Relaxed point defects in GaIn4As4Sb (I-4)

Each is one defect in a periodic cell, named by the atoms that it adds and removes. Nearby atoms may have rearranged, and its site needn't be the most stable one. Unless it was free, the lattice is the bulk crystal's, which may come from another functional.

One interstitial Sb atom (As20Ga5In20Sb6, charge -2, atomic moments summing to 0.5 μB), loosely relaxed in r2SCAN:
51
Lattice="0 9.6468 0 -9.6468 0 0 -4.8234 4.8234 15.2703" pbc="T T T"
In -1.924 5.932 0.024
In -7.559 3.789 0.133
As -3.014 4.054 1.448
As -0.849 7.902 1.438
As -8.77 1.835 1.456
As -6.628 5.734 1.644
Sb -4.936 9.688 1.61
In -1.154 2.847 2.866
In -8.621 6.843 2.998
Ga -4.803 4.84 3.08
In -2.713 8.797 3.123
In -7.158 1.159 3.457
As -4.814 2.351 3.572
As -3.837 6.788 4.417
Sb -9.872 4.873 4.528
As -1.719 10.641 4.738
As -7.843 8.622 4.784
In -8.147 2.99 5.566
Sb -5.811 4.319 5.698
In -3.821 2.144 6.069
In -5.77 7.598 6.07
In -2.152 5.884 6.237
Ga -9.677 9.534 6.166
As -10.632 7.805 7.621
Sb -4.793 9.717 7.647
As -8.854 11.312 7.691
As -2.94 3.947 7.845
As -6.602 5.811 7.855
In -8.611 6.978 9.095
Ga -4.77 4.937 9.226
In -10.625 12.504 9.188
In -12.436 8.719 9.319
In -6.811 10.738 9.267
As -5.676 12.724 10.627
Sb -9.567 4.913 10.731
As -3.863 6.707 10.684
As -7.801 8.809 10.813
As -11.416 10.611 10.854
In -5.835 7.646 12.17
In -13.41 11.748 12.163
In -11.633 5.876 12.34
Ga -9.605 9.68 12.26
In -7.547 13.511 12.321
As -8.677 11.504 13.635
As -10.513 7.86 13.677
Sb -4.728 9.675 13.74
As -6.593 5.762 13.873
As -12.572 13.584 13.865
In -8.628 6.831 15.227
In -10.561 12.421 15.227
Ga -14.401 4.85 15.266

One interstitial As atom (As21Ga5In20Sb5, charge +1), loosely relaxed in r2SCAN:
51
Lattice="0 9.6468 0 -9.6468 0 0 -4.8234 4.8234 15.2703" pbc="T T T"
In -2.054 5.834 0.019
Ga -9.643 9.591 0.042
In -7.67 3.762 0.144
As -0.906 7.77 1.411
As -8.754 1.763 1.46
As -2.996 3.895 1.527
Sb -4.859 9.626 1.517
As -6.643 5.705 1.586
In -1.034 2.783 2.903
Ga -4.8 4.775 2.938
In -8.633 6.824 2.922
In -2.82 8.559 3.047
In -6.887 10.606 3.148
As -5.731 3.016 4.389
As -3.842 6.517 4.386
Sb -9.667 4.809 4.545
As -1.916 10.544 4.506
As -7.873 8.675 4.635
In -5.792 7.472 5.828
In -3.754 2.191 5.88
Ga -9.803 9.649 5.91
In -7.529 3.91 6.077
In -2.008 5.86 6.194
As -8.771 11.483 7.231
Sb -4.701 9.63 7.295
As -10.66 7.935 7.522
As -2.915 3.883 7.716
As -6.61 5.765 7.704
As -7.267 9.651 7.841
In -8.604 7.078 9.008
Ga -4.782 4.806 9.08
In -10.544 12.364 9.1
In -12.551 8.661 9.285
In -6.791 10.581 10.146
Sb -9.594 4.889 10.594
As -3.946 6.601 10.59
As -5.64 12.776 10.745
As -11.449 10.534 10.797
As -7.943 8.509 11.178
In -13.371 11.69 12.213
In -11.673 5.799 12.25
In -5.79 7.449 12.282
In -7.671 13.499 12.338
Ga -9.778 9.598 12.386
As -10.667 7.765 13.722
Sb -4.811 9.62 13.732
As -8.786 11.471 13.653
As -6.663 5.65 13.948
As -12.639 13.58 13.855
In -8.676 6.843 15.178
In -10.689 12.422 15.196

One interstitial As atom (As21Ga5In20Sb5, charge -1), loosely relaxed in r2SCAN:
51
Lattice="0 9.6468 0 -9.6468 0 0 -4.8234 4.8234 15.2703" pbc="T T T"
In -7.591 3.851 0.037
In -2.053 5.894 0.069
As -8.813 1.874 1.317
As -0.883 7.878 1.409
As -6.53 5.738 1.503
Sb -4.845 9.672 1.543
As -2.997 3.934 1.557
In -8.556 6.763 2.79
In -1.071 2.754 2.942
In -6.929 1.214 3.004
Ga -4.743 4.891 3.017
In -2.752 8.666 3.132
As -5.733 3.178 4.425
As -3.692 6.597 4.438
Sb -9.616 4.73 4.505
As -1.964 10.637 4.668
As -8.078 7.64 5.14
As -7.531 9.995 5.322
In -3.929 2.125 6.025
In -5.654 7.318 5.98
In -7.608 3.831 6.234
In -11.523 5.841 6.211
Ga -9.778 10.055 6.17
As -10.524 7.982 7.484
Sb -4.921 9.617 7.537
As -3.03 3.975 7.74
As -6.569 5.675 7.846
As -8.889 11.711 7.783
In -8.6 6.967 8.989
In -12.464 8.705 9.16
In -6.903 10.707 9.214
In -10.787 2.961 9.282
Ga -4.796 4.822 9.259
As -3.911 6.71 10.599
As -5.695 12.629 10.621
Sb -9.645 5.007 10.727
As -7.829 8.782 10.771
As -11.496 10.571 10.802
In -5.856 7.631 12.117
Ga -9.648 9.689 12.193
In -13.457 11.68 12.168
In -7.601 13.487 12.236
In -11.71 5.94 12.309
As -10.54 7.884 13.648
As -8.725 11.512 13.607
As -6.649 5.741 13.799
Sb -4.847 9.665 13.753
As -12.651 13.605 13.789
In -10.645 12.497 15.12
Ga -4.828 4.838 15.202
In -8.636 6.867 15.169

One interstitial As atom (As21Ga5In20Sb5, charge -3), relaxed in r2SCAN:
51
Lattice="0 9.6468 0 -9.6468 0 0 -4.8234 4.8234 15.2703" pbc="T T T"
In -7.585 3.87 0.047
In -2.121 5.82 0.141
As -8.893 1.885 1.173
Sb -4.589 9.705 1.33
As -1.036 7.887 1.37
As -6.526 5.706 1.582
As -2.688 3.896 1.802
In -7.164 9.857 2.272
In -8.379 7.353 2.627
Ga -4.633 4.878 2.989
In -2.773 8.712 3.197
In -9.58 2.259 3.72
As -5.672 3.123 4.321
Sb -9.542 5.003 4.37
As -3.929 6.736 4.512
As -7.396 10.564 4.754
As -1.844 10.521 4.875
As -8.274 8.264 5.211
In -3.891 2.198 5.945
In -7.526 3.961 6.055
In -1.98 5.82 6.101
In -5.895 7.571 6.12
Ga -9.842 9.616 6.495
Sb -4.89 9.748 7.583
As -8.806 11.627 7.574
As -3.026 3.973 7.729
As -10.758 7.749 7.774
As -6.639 5.715 7.852
In -8.676 6.857 9.112
In -10.738 12.471 9.118
Ga -4.824 4.823 9.216
In -6.939 10.741 9.208
In -2.994 8.648 9.327
As -5.738 12.661 10.624
Sb -9.733 4.84 10.735
As -3.981 6.634 10.693
As -7.857 8.78 10.734
As -11.533 10.568 10.781
In -5.89 7.677 12.147
Ga -9.687 9.651 12.164
In -13.466 11.731 12.175
In -7.662 13.459 12.266
In -11.724 5.866 12.384
As -10.542 7.872 13.64
As -8.723 11.417 13.578
As -6.779 5.795 13.731
Sb -4.86 9.711 13.754
As -12.699 13.58 13.887
Ga -5.024 4.876 15.161
In -10.583 12.425 15.151
In -8.544 7.127 15.253

One interstitial As atom (As21Ga5In20Sb5, charge +2, atomic moments summing to 0.5 μB), loosely relaxed in r2SCAN:
51
Lattice="0 9.6468 0 -9.6468 0 0 -4.8234 4.8234 15.2703" pbc="T T T"
In -7.562 3.825 0.065
In -2.014 5.888 0.07
As -8.739 1.854 1.405
As -0.888 7.892 1.415
Sb -4.793 9.665 1.507
As -2.967 3.953 1.581
As -6.551 5.746 1.564
In -8.638 6.73 2.786
In -0.999 2.83 2.931
Ga -4.759 4.846 3.015
In -6.87 1.026 3.051
In -2.754 8.67 3.118
As -3.853 6.654 4.44
As -5.726 3.052 4.455
Sb -9.65 4.859 4.579
As -1.839 10.619 4.635
As -7.908 8.678 4.667
In -3.792 2.089 6.012
In -5.785 7.482 6
Ga -9.811 9.659 6.126
In -7.601 3.887 6.182
In -2.048 5.86 6.185
As -6.885 10.38 6.247
As -10.565 7.821 7.569
As -8.766 11.493 7.607
As -3.026 3.955 7.72
Sb -4.711 9.617 7.7
As -6.628 5.744 7.774
In -8.599 6.919 9.087
Ga -4.804 4.86 9.182
In -10.771 12.533 9.182
In -12.278 8.56 9.413
In -6.815 10.703 9.4
As -3.919 6.645 10.643
As -5.685 12.725 10.639
Sb -9.606 4.878 10.7
As -7.817 8.744 10.814
As -11.428 10.591 10.823
In -5.83 7.63 12.179
Ga -9.603 9.679 12.25
In -13.436 11.717 12.165
In -11.662 5.863 12.322
In -7.577 13.493 12.324
As -10.525 7.859 13.64
As -8.703 11.5 13.647
Sb -4.792 9.675 13.757
As -12.632 13.593 13.833
As -6.625 5.758 13.851
In -10.636 12.469 15.147
Ga -14.443 4.864 15.246
In -8.613 6.904 15.182

One interstitial As atom (As21Ga5In20Sb5, charge -2, atomic moments summing to 0.5 μB), loosely relaxed in r2SCAN:
51
Lattice="0 9.6468 0 -9.6468 0 0 -4.8234 4.8234 15.2703" pbc="T T T"
In -7.61 3.912 0.06
In -2.082 5.84 0.152
As -8.728 1.838 1.234
Sb -4.508 9.599 1.26
As -0.9 7.892 1.389
As -6.498 5.76 1.553
As -2.702 3.9 1.788
In -6.766 10.32 2.556
In -8.298 7.353 2.703
Ga -4.627 4.892 2.97
In -2.711 8.643 3.176
In -9.676 2.247 3.682
As -5.721 3.097 4.221
Sb -9.598 4.979 4.353
As -3.918 6.713 4.507
As -1.931 10.519 4.833
As -7.591 10.467 4.953
As -8.346 8.114 5.239
In -3.974 2.186 5.922
In -7.59 3.934 6.018
In -1.994 5.816 6.132
In -5.895 7.536 6.088
Ga -9.963 9.639 6.461
Sb -4.938 9.727 7.565
As -8.866 11.608 7.576
As -3.072 3.952 7.708
As -6.649 5.68 7.813
As -10.765 7.75 7.781
In -8.664 6.852 9.098
In -10.78 12.484 9.129
Ga -4.843 4.822 9.209
In -6.971 10.74 9.197
In -3.016 8.666 9.316
As -5.755 12.656 10.61
Sb -9.72 4.846 10.741
As -3.981 6.637 10.672
As -7.854 8.77 10.73
As -11.537 10.564 10.785
In -5.884 7.665 12.138
In -3.837 11.723 12.146
Ga -9.673 9.65 12.164
In -7.641 13.472 12.288
In -11.704 5.912 12.362
As -8.709 11.425 13.588
As -10.547 7.899 13.669
Sb -4.863 9.708 13.745
As -6.721 5.8 13.767
As -12.695 13.6 13.823
In -10.64 12.425 15.063
Ga -4.931 4.884 15.176
In -8.543 7.116 15.245

In in place of one Ga atom (As20Ga4In21Sb5, charge -2), relaxed in r2SCAN:
50
Lattice="0 9.6468 0 -9.6468 0 0 -4.8234 4.8234 15.2703" pbc="T T T"
In -7.569 3.921 0.104
In -2.116 5.793 0.093
In -0.949 0.55 0.726
As -8.401 1.923 1.519
As -0.881 7.655 1.497
Sb -4.713 9.608 1.515
As -3.039 3.865 1.613
As -6.578 5.819 1.623
In -0.973 2.637 2.831
Ga -4.801 4.844 3.036
In -8.589 6.787 3.025
In -6.663 1.013 3.19
In -2.711 8.528 3.18
As -5.667 3.05 4.546
Sb -9.699 4.742 4.566
As -3.948 6.617 4.555
As -7.808 8.741 4.667
As -1.78 10.534 4.688
In -3.743 2.052 6.039
In -5.875 7.59 6.063
Ga -9.622 9.648 6.113
In -7.624 3.806 6.176
In -2.03 5.841 6.206
As -10.545 7.847 7.546
Sb -4.813 9.649 7.631
As -8.74 11.472 7.551
As -3.011 3.927 7.748
As -6.671 5.715 7.755
In -8.661 6.856 9.109
In -10.682 12.43 9.083
Ga -4.84 4.824 9.179
In -6.853 10.691 9.222
In -12.422 8.632 9.261
As -3.895 6.629 10.588
As -5.704 12.637 10.606
Sb -9.731 4.827 10.696
As -7.858 8.789 10.73
As -11.486 10.573 10.785
In -5.85 7.657 12.04
Ga -9.657 9.67 12.189
In -13.41 11.754 12.235
In -7.647 13.424 12.219
In -11.769 5.755 12.4
As -6.812 5.814 13.614
As -10.64 7.885 13.585
As -8.776 11.474 13.642
Sb -4.859 9.646 13.739
As -12.86 13.631 13.986
In -8.732 6.895 15.105
In -10.744 12.533 15.115

In in place of one Sb atom (As20Ga5In21Sb4, charge +2, atomic moments summing to 1.1 μB), relaxed in r2SCAN:
50
Lattice="0 9.6468 0 -9.6468 0 0 -4.8234 4.8234 15.2703" pbc="T T T"
In -7.591 3.824 0.034
In -2.043 5.893 0.022
As -8.705 1.842 1.429
As -0.942 7.882 1.399
Sb -4.826 9.662 1.51
As -3.027 3.999 1.589
As -6.61 5.725 1.571
In -1.13 2.677 2.799
In -8.61 6.898 2.801
Ga -4.837 4.844 3.066
In -2.778 8.688 3.127
In -6.865 10.632 3.14
As -5.741 3.005 4.469
As -3.94 6.684 4.467
As -7.867 8.67 4.648
In -9.613 4.935 4.681
As -1.802 10.635 4.7
In -3.843 2.046 6.045
In -5.877 7.595 6.041
Ga -9.643 9.629 6.09
In -7.541 3.748 6.25
In -2.212 5.833 6.244
As -10.546 7.796 7.493
As -8.736 11.417 7.538
Sb -4.832 9.631 7.623
As -6.637 5.72 7.737
As -3.029 3.873 7.764
In -8.636 6.862 9.075
In -10.647 12.406 9.079
Ga -4.825 4.818 9.197
In -12.442 8.599 9.229
In -6.842 10.665 9.259
As -3.914 6.634 10.603
As -5.734 12.656 10.609
Sb -9.646 4.815 10.673
As -7.836 8.738 10.754
As -11.459 10.529 10.754
In -5.849 7.622 12.107
In -13.442 11.688 12.111
Ga -9.639 9.647 12.186
In -11.668 5.846 12.293
In -7.607 13.47 12.297
As -10.535 7.846 13.634
As -8.755 11.472 13.614
Sb -4.825 9.659 13.722
As -6.638 5.759 13.813
As -12.657 13.579 13.817
In -10.661 12.456 15.145
Ga -4.835 4.856 15.232
In -8.622 6.867 15.168

In in place of one Sb atom (As20Ga5In21Sb4, charge -2), loosely relaxed in r2SCAN:
50
Lattice="0 9.6468 0 -9.6468 0 0 -4.8234 4.8234 15.2703" pbc="T T T"
In -7.605 3.806 0.101
In -2.054 5.844 0.099
As -8.744 1.783 1.395
As -0.908 7.856 1.404
Sb -4.826 9.646 1.514
As -3.011 3.89 1.592
As -6.649 5.749 1.608
In -0.957 2.829 2.992
Ga -4.825 4.819 3.026
In -8.703 6.809 3.014
In -6.862 1.05 3.139
In -2.792 8.592 3.144
As -5.699 3.024 4.496
As -3.96 6.626 4.497
In -9.662 4.811 4.563
As -7.857 8.768 4.638
As -1.799 10.53 4.634
In -3.761 2.056 5.99
In -5.89 7.613 5.996
In -7.656 3.887 6.125
In -1.983 5.81 6.124
Ga -9.648 9.664 6.112
As -10.58 7.856 7.542
As -8.723 11.482 7.533
Sb -4.826 9.661 7.603
As -3.034 3.941 7.724
As -6.616 5.739 7.743
In -8.635 6.88 9.037
In -10.68 12.434 9.03
Ga -4.822 4.833 9.172
In -12.435 8.652 9.234
In -6.877 10.663 9.22
As -3.908 6.653 10.602
As -5.739 12.655 10.594
Sb -9.651 4.828 10.663
As -7.834 8.736 10.766
As -11.461 10.576 10.77
In -5.852 7.609 12.12
In -13.463 11.68 12.119
Ga -9.65 9.649 12.198
In -11.686 5.841 12.288
In -7.615 13.449 12.284
As -10.572 7.843 13.632
As -8.739 11.459 13.636
Sb -4.83 9.645 13.744
As -6.652 5.738 13.807
As -12.655 13.549 13.806
Ga -4.833 4.819 15.231
In -8.647 6.874 15.168
In -10.668 12.416 15.18

In in place of one Sb atom (As20Ga5In21Sb4, charge +3, atomic moments summing to 0.5 μB), relaxed in r2SCAN:
50
Lattice="0 9.6468 0 -9.6468 0 0 -4.8234 4.8234 15.2703" pbc="T T T"
In -7.581 3.84 0.036
In -2.045 5.896 0.022
As -8.703 1.844 1.406
As -0.946 7.901 1.375
Sb -4.827 9.663 1.514
As -3.027 3.999 1.593
As -6.604 5.74 1.577
In -1.136 2.637 2.776
In -8.607 6.944 2.773
In -6.876 0.99 3.126
Ga -4.834 4.841 3.067
In -2.768 8.688 3.117
As -5.813 3.034 4.465
As -3.857 6.648 4.46
In -9.596 4.93 4.593
As -7.843 8.672 4.645
As -1.816 10.631 4.695
In -3.878 2.05 6.024
In -5.836 7.574 6.021
Ga -9.641 9.619 6.076
In -7.558 3.713 6.337
In -2.214 5.863 6.355
As -10.53 7.808 7.513
Sb -4.831 9.624 7.605
As -8.756 11.39 7.556
As -6.643 5.725 7.727
As -3.035 3.847 7.759
In -8.619 6.869 9.1
In -10.657 12.394 9.101
Ga -4.827 4.81 9.206
In -12.451 8.611 9.244
In -6.827 10.649 9.266
As -3.92 6.634 10.592
As -5.739 12.648 10.606
Sb -9.652 4.814 10.667
As -7.829 8.746 10.768
As -11.467 10.525 10.772
In -5.842 7.622 12.114
In -13.449 11.689 12.121
Ga -9.636 9.649 12.194
In -11.663 5.855 12.29
In -7.61 13.466 12.294
As -10.535 7.851 13.637
As -8.76 11.475 13.618
Sb -4.828 9.659 13.728
As -6.646 5.759 13.801
As -12.66 13.589 13.806
In -10.666 12.47 15.137
Ga -4.836 4.866 15.207
In -8.618 6.863 15.165

In in place of one Sb atom (As20Ga5In21Sb4, charge +1, atomic moments summing to 1.6 μB), relaxed in r2SCAN:
50
Lattice="0 9.6468 0 -9.6468 0 0 -4.8234 4.8234 15.2703" pbc="T T T"
In -7.601 3.809 0.053
In -2.054 5.859 0.052
As -8.726 1.814 1.407
As -0.934 7.856 1.406
Sb -4.827 9.648 1.508
As -3.025 3.941 1.59
As -6.634 5.721 1.598
In -1.048 2.75 2.892
In -8.617 6.918 2.886
Ga -4.826 4.827 3.048
In -6.869 1.008 3.118
In -2.786 8.651 3.126
As -5.741 3.01 4.468
As -3.921 6.649 4.47
In -9.649 4.827 4.577
As -7.841 8.724 4.662
As -1.817 10.582 4.666
In -3.819 2.047 6.023
In -5.855 7.597 6.026
Ga -9.654 9.651 6.089
In -7.562 3.789 6.225
In -2.103 5.87 6.227
As -10.549 7.846 7.533
As -8.746 11.45 7.529
Sb -4.83 9.646 7.619
As -3.02 3.904 7.728
As -6.635 5.737 7.734
In -8.633 6.875 9.076
In -10.666 12.419 9.067
Ga -4.82 4.825 9.181
In -12.445 8.627 9.242
In -6.855 10.67 9.242
As -3.916 6.642 10.598
As -5.737 12.659 10.595
Sb -9.652 4.823 10.67
As -7.833 8.747 10.762
As -11.462 10.551 10.765
In -5.85 7.613 12.117
In -13.455 11.687 12.113
Ga -9.645 9.648 12.193
In -11.681 5.844 12.293
In -7.614 13.459 12.292
As -10.549 7.843 13.633
As -8.755 11.464 13.631
Sb -4.83 9.654 13.728
As -6.645 5.741 13.813
As -12.665 13.565 13.813
Ga -4.834 4.836 15.235
In -8.631 6.861 15.165
In -10.678 12.439 15.16

In in place of one Sb atom (As20Ga5In21Sb4, charge -1, atomic moments summing to 0.6 μB), loosely relaxed in r2SCAN:
50
Lattice="0 9.6468 0 -9.6468 0 0 -4.8234 4.8234 15.2703" pbc="T T T"
In -7.594 3.796 0.093
In -2.058 5.867 0.082
As -8.761 1.815 1.431
As -0.899 7.853 1.415
As -3.052 3.904 1.549
Sb -4.833 9.655 1.525
As -6.615 5.75 1.572
In -1.054 2.869 2.952
Ga -4.829 4.82 3.023
In -8.643 6.784 2.955
In -6.878 1.043 3.146
In -2.778 8.615 3.136
As -5.764 3.053 4.498
As -3.901 6.61 4.483
In -9.648 4.822 4.561
As -7.847 8.732 4.628
As -1.812 10.567 4.631
In -3.811 2.054 5.985
In -5.853 7.608 5.992
Ga -9.647 9.659 6.08
In -7.651 3.931 6.22
In -2.027 5.757 6.212
As -10.563 7.837 7.511
As -8.725 11.472 7.516
Sb -4.825 9.654 7.604
As -3.047 3.886 7.753
As -6.593 5.772 7.77
In -10.666 12.406 9.049
In -8.632 6.895 9.056
Ga -4.817 4.829 9.198
In -12.436 8.631 9.228
In -6.872 10.663 9.221
As -3.905 6.648 10.607
As -5.732 12.645 10.593
Sb -9.648 4.824 10.65
As -7.832 8.747 10.773
As -11.464 10.552 10.768
In -5.846 7.615 12.125
In -13.459 11.677 12.128
Ga -9.651 9.649 12.203
In -11.68 5.832 12.284
In -7.61 13.454 12.271
As -10.571 7.834 13.622
As -8.74 11.472 13.623
As -6.646 5.732 13.803
Sb -4.826 9.646 13.754
As -12.657 13.559 13.813
In -8.651 6.852 15.144
Ga -4.831 4.835 15.245
In -10.657 12.44 15.163

In in place of one As atom (As19Ga5In21Sb5, charge +2), relaxed in r2SCAN:
50
Lattice="0 9.6468 0 -9.6468 0 0 -4.8234 4.8234 15.2703" pbc="T T T"
In -2.062 5.756 0.049
In -7.303 3.877 0.072
In -8.701 1.816 1.266
As -0.981 7.733 1.453
Sb -4.767 9.663 1.457
As -3.052 3.888 1.608
As -6.564 5.828 1.624
In -8.612 6.861 2.942
In -1.193 2.658 3.017
Ga -4.806 4.866 3.065
In -2.805 8.592 3.174
In -6.585 10.666 3.283
As -5.689 3.094 4.547
Sb -9.627 4.759 4.482
As -3.901 6.626 4.522
As -7.826 8.766 4.617
As -1.842 10.478 4.739
In -5.841 7.594 6.025
In -3.79 2.042 6.077
Ga -9.604 9.636 6.124
In -7.635 3.819 6.21
In -2 5.81 6.172
As -10.482 7.797 7.515
As -8.709 11.451 7.541
Sb -4.801 9.625 7.624
As -2.957 3.916 7.725
As -6.624 5.725 7.719
Ga -4.793 4.812 9.138
In -8.584 6.853 9.09
In -10.633 12.402 9.069
In -12.38 8.601 9.204
In -6.814 10.677 9.228
As -3.88 6.632 10.556
As -5.679 12.65 10.597
Sb -9.661 4.823 10.675
As -7.762 8.751 10.737
As -11.437 10.541 10.753
In -5.766 7.642 12.077
Ga -9.566 9.668 12.126
In -13.434 11.625 12.141
In -7.598 13.421 12.229
In -11.699 5.84 12.294
As -10.473 7.862 13.523
As -8.71 11.454 13.611
As -6.665 5.755 13.737
Sb -4.747 9.576 13.829
As -12.689 13.588 13.876
In -8.621 6.889 15.116
In -10.631 12.447 15.135
Ga -5.077 14.237 15.159

In in place of one As atom (As19Ga5In21Sb5, charge +4), relaxed in r2SCAN:
50
Lattice="0 9.6468 0 -9.6468 0 0 -4.8234 4.8234 15.2703" pbc="T T T"
In -2.079 5.82 0.077
In -8.788 1.725 1.334
As -0.981 7.844 1.446
Sb -4.871 9.664 1.478
As -3.045 3.918 1.613
As -6.609 5.775 1.686
In -8.66 6.908 2.938
Ga -4.8 4.838 3.105
In -1.272 2.896 3.231
In -2.856 8.631 3.166
In -6.618 10.656 3.387
As -3.914 6.642 4.512
As -5.697 3.093 4.585
Sb -9.589 4.875 4.598
As -7.849 8.746 4.66
As -1.831 10.492 4.723
In -5.846 7.58 6.041
In -3.788 2.055 6.112
Ga -9.614 9.656 6.143
In -2.049 5.861 6.22
In -7.617 3.818 6.28
As -10.502 7.824 7.538
Sb -4.816 9.619 7.631
As -8.727 11.455 7.561
As -2.975 3.938 7.751
As -6.625 5.736 7.755
In -8.599 6.872 9.087
In -10.644 12.42 9.078
Ga -4.808 4.818 9.168
In -12.396 8.614 9.209
In -6.833 10.682 9.238
As -3.898 6.647 10.557
As -5.707 12.652 10.606
Sb -9.654 4.834 10.672
As -7.802 8.756 10.752
As -11.433 10.531 10.752
In -5.812 7.619 12.038
In -13.437 11.607 12.076
In -11.724 5.817 12.247
Ga -9.602 9.665 12.157
In -7.623 13.412 12.24
As -10.48 7.784 13.554
As -8.741 11.455 13.634
As -6.684 5.778 13.743
Sb -4.844 9.59 13.786
As -12.659 13.525 13.804
Ga -5.047 14.155 14.968
In -12.164 8.935 15.133
In -8.622 6.867 15.175
In -10.663 12.41 15.156

In in place of one As atom (As19Ga5In21Sb5, charge -2), loosely relaxed in r2SCAN:
50
Lattice="0 9.6468 0 -9.6468 0 0 -4.8234 4.8234 15.2703" pbc="T T T"
In -7.503 3.829 0.102
In -2.038 5.763 0.079
In -8.734 1.774 1.36
As -0.91 7.765 1.381
As -3.094 3.915 1.624
As -6.62 5.82 1.605
Sb -4.8 9.66 1.563
In -1.053 2.785 2.907
Ga -4.852 4.874 3.045
In -8.633 6.882 2.965
In -2.722 8.643 3.105
In -6.871 1.071 3.199
As -5.645 3.034 4.531
As -3.866 6.651 4.487
Sb -9.645 4.812 4.571
As -7.769 8.703 4.701
As -1.788 10.559 4.689
In -3.747 2.041 6.045
In -5.815 7.555 6.029
Ga -9.609 9.63 6.081
In -7.573 3.807 6.162
In -1.995 5.842 6.188
As -10.519 7.835 7.543
As -8.709 11.454 7.518
Sb -4.796 9.629 7.615
As -2.974 3.922 7.736
As -6.603 5.702 7.741
In -8.594 6.857 9.066
In -10.637 12.409 9.052
Ga -4.797 4.807 9.171
In -12.408 8.599 9.228
In -6.835 10.649 9.207
As -3.893 6.623 10.601
As -5.722 12.64 10.563
Sb -9.651 4.816 10.658
As -7.768 8.726 10.749
As -11.413 10.514 10.731
In -13.438 11.618 12.046
In -5.815 7.58 12.162
Ga -9.586 9.626 12.17
In -11.671 5.83 12.318
In -7.616 13.426 12.257
As -10.504 7.856 13.596
As -8.716 11.437 13.632
Sb -4.767 9.64 13.728
As -12.637 13.464 13.729
As -6.657 5.67 13.785
In -8.625 6.838 15.175
In -10.625 12.477 15.166
Ga -4.799 14.377 15.186

In in place of one As atom (As19Ga5In21Sb5, charge +3, atomic moments summing to 0.5 μB), relaxed in r2SCAN:
50
Lattice="0 9.6468 0 -9.6468 0 0 -4.8234 4.8234 15.2703" pbc="T T T"
In -2.061 5.779 0.055
In -8.721 1.789 1.277
As -0.974 7.774 1.442
Sb -4.81 9.66 1.461
As -3.04 3.894 1.601
As -6.568 5.804 1.648
In -8.623 6.881 2.933
In -1.216 2.778 3.119
Ga -4.794 4.843 3.084
In -2.818 8.604 3.163
In -6.602 10.648 3.325
Sb -9.599 4.816 4.535
As -3.895 6.628 4.511
As -5.687 3.08 4.556
As -7.829 8.748 4.637
As -1.826 10.478 4.725
In -5.836 7.579 6.027
In -3.78 2.043 6.085
Ga -9.602 9.639 6.131
In -7.617 3.811 6.236
In -2.016 5.831 6.195
As -10.481 7.802 7.523
As -8.706 11.447 7.545
Sb -4.796 9.613 7.617
As -2.953 3.918 7.731
As -6.616 5.723 7.73
Ga -4.79 4.808 9.143
In -8.58 6.853 9.087
In -10.624 12.405 9.07
In -12.378 8.6 9.2
In -6.81 10.67 9.225
As -3.882 6.633 10.549
As -5.682 12.644 10.592
Sb -9.649 4.823 10.675
As -7.773 8.747 10.74
As -11.428 10.531 10.745
In -5.779 7.629 12.056
Ga -9.578 9.663 12.135
In -13.425 11.613 12.102
In -7.594 13.41 12.229
In -11.705 5.827 12.268
As -10.473 7.821 13.536
As -8.715 11.448 13.614
As -6.66 5.759 13.734
Sb -4.783 9.584 13.798
As -12.665 13.551 13.833
In -8.611 6.87 15.13
In -10.636 12.424 15.132
Ga -5.042 14.195 15.071
In -12.154 8.793 15.257

In in place of one As atom (As19Ga5In21Sb5, charge +1, atomic moments summing to 0.6 μB), relaxed in r2SCAN:
50
Lattice="0 9.6468 0 -9.6468 0 0 -4.8234 4.8234 15.2703" pbc="T T T"
In -7.317 3.856 0.078
In -2.047 5.767 0.069
In -8.701 1.791 1.278
As -0.971 7.777 1.411
Sb -4.831 9.686 1.486
As -3.009 3.868 1.612
As -6.559 5.818 1.622
In -8.626 6.879 2.917
In -1.11 2.679 3.062
Ga -4.776 4.869 3.056
In -2.805 8.619 3.135
In -6.689 1.115 3.282
Sb -9.628 4.81 4.519
As -3.882 6.643 4.505
As -5.663 3.117 4.567
As -7.822 8.767 4.61
As -1.849 10.484 4.74
In -5.841 7.589 6.005
In -3.79 2.041 6.088
Ga -9.612 9.62 6.107
In -7.623 3.841 6.214
In -2.008 5.827 6.191
As -10.491 7.804 7.532
As -8.712 11.449 7.515
Sb -4.799 9.607 7.618
As -2.97 3.919 7.733
As -6.611 5.736 7.733
In -8.586 6.855 9.096
In -10.638 12.392 9.052
Ga -4.796 4.809 9.164
In -12.385 8.591 9.219
In -6.824 10.663 9.204
As -3.884 6.627 10.585
As -5.692 12.622 10.584
Sb -9.66 4.804 10.654
As -7.765 8.752 10.742
As -11.429 10.525 10.743
In -5.794 7.617 12.109
Ga -9.576 9.656 12.14
In -13.431 11.603 12.12
In -7.614 13.397 12.218
In -11.688 5.808 12.3
As -10.472 7.842 13.533
As -8.71 11.439 13.624
As -6.694 5.705 13.716
Sb -4.749 9.566 13.825
As -12.685 13.524 13.82
In -8.61 6.865 15.125
In -10.635 12.454 15.136
Ga -4.998 14.342 15.156
